Relaxed point defects in ZnMgO2 (I41/amd)

Each is one defect in a periodic cell, named by the atoms that it adds and removes. Nearby atoms may have rearranged, and its site needn't be the most stable one. Unless it was free, the lattice is the bulk crystal's, which may come from another functional.

One O vacancy (Mg32O63Zn32), relaxed in r2SCAN:
127
Lattice="8.4587 8.4587 0 -8.4587 8.4587 0 0 -8.4587 8.5072" pbc="T T T"
O -2.12 4.226 0.029
Zn 0.001 4.215 0.004
O 2.121 4.226 0.029
O -6.329 8.459 0.038
O -2.109 8.459 0.032
Zn 0.001 8.459 0.009
O 2.11 8.459 0.032
O 6.33 8.459 0.038
O -2.12 12.692 0.029
Zn 0.001 12.703 0.004
O 2.121 12.692 0.029
Zn 0.001 0 0.415
Zn 0.001 -2.016 2.123
Zn 0.001 2.016 2.123
O -2.128 2.099 2.091
O 2.129 2.099 2.091
Mg -6.352 4.243 2.123
Mg -2.106 4.215 2.123
Mg 2.107 4.215 2.123
Mg 6.353 4.243 2.123
Zn -4.207 6.332 2.121
O -2.106 6.335 2.089
Zn 0.001 6.327 2.126
O 2.107 6.335 2.089
Zn 4.208 6.332 2.121
O -6.33 6.36 2.091
O 6.331 6.36 2.091
Mg -6.231 8.459 2.122
Mg -2.102 8.459 2.126
Mg 2.103 8.459 2.126
Mg 6.232 8.459 2.122
Zn -4.207 10.585 2.121
O -2.106 10.583 2.089
Zn 0.001 10.59 2.126
O 2.107 10.583 2.089
Zn 4.208 10.585 2.121
O -4.229 4.229 2.159
O 0.001 4.19 2.156
O 4.23 4.229 2.159
O -4.196 8.459 2.163
O 0.001 8.459 2.152
O 4.197 8.459 2.163
O 0.001 12.728 2.156
O -2.096 0 4.191
O 2.097 0 4.191
Mg -8.458 4.238 4.244
O -6.344 4.238 4.215
O -2.114 4.221 4.215
Mg 0.001 4.221 4.244
O 2.115 4.221 4.215
O 6.345 4.238 4.215
O -2.11 8.459 4.213
Mg 0.001 8.459 4.246
O 2.111 8.459 4.213
O 0.001 -2.088 4.275
Mg 0.001 0 4.326
O -4.232 2.113 4.283
Zn -2.122 2.116 4.251
O 0.001 2.088 4.275
Zn 2.123 2.116 4.251
O 4.233 2.113 4.283
Mg -4.229 4.229 4.251
Mg 4.23 4.229 4.251
Zn -6.335 6.343 4.251
O -4.225 6.346 4.283
Zn -2.107 6.345 4.255
O 0.001 6.332 4.272
Zn 2.108 6.345 4.255
O 4.226 6.346 4.283
Zn 6.336 6.343 4.251
Mg -4.204 8.459 4.262
Mg 4.205 8.459 4.262
Zn -2.107 10.572 4.255
O 0.001 10.586 4.272
Zn 2.108 10.572 4.255
O 0.001 -4.224 6.335
O -4.228 0 6.341
O 4.229 0 6.341
O -4.229 4.229 6.341
O 0.001 4.224 6.335
O 4.23 4.229 6.341
O 0.001 8.459 6.301
O -2.112 -2.109 6.408
Mg 0.001 -2.122 6.388
O 2.113 -2.109 6.408
Zn -2.123 0 6.39
O 0.001 0 6.364
Zn 2.124 0 6.39
O -6.34 2.115 6.408
Mg -4.233 2.114 6.377
O -2.112 2.109 6.408
Mg 0.001 2.122 6.388
O 2.113 2.109 6.408
Mg 4.234 2.114 6.377
O 6.342 2.115 6.408
Zn -6.349 4.225 6.377
Zn -2.109 4.233 6.377
Zn 2.11 4.233 6.377
Zn 6.35 4.225 6.377
Mg -4.225 6.345 6.377
O -2.117 6.343 6.408
O 2.118 6.343 6.408
Mg 4.226 6.345 6.377
Mg 0.001 6.373 6.383
Zn -2.065 8.459 6.406
Zn 2.066 8.459 6.406
Mg 0.001 10.544 6.383
O 0.001 -6.33 8.452
O -4.225 -2.112 8.47
Mg -2.111 -2.121 8.505
O 0.001 -2.125 8.474
Mg 2.112 -2.121 8.505
O 4.226 -2.112 8.47
Zn -4.217 0 8.489
Zn 4.218 0 8.489
Mg -6.348 2.11 8.498
O -4.225 2.112 8.47
Mg -2.111 2.121 8.505
O 0.001 2.125 8.474
Mg 2.112 2.121 8.505
O 4.226 2.112 8.47
Mg 6.35 2.11 8.498
Zn -4.229 4.229 8.499
Zn 4.23 4.229 8.499
Mg -2.109 6.349 8.498
O 0.001 6.33 8.452
Mg 2.11 6.349 8.498
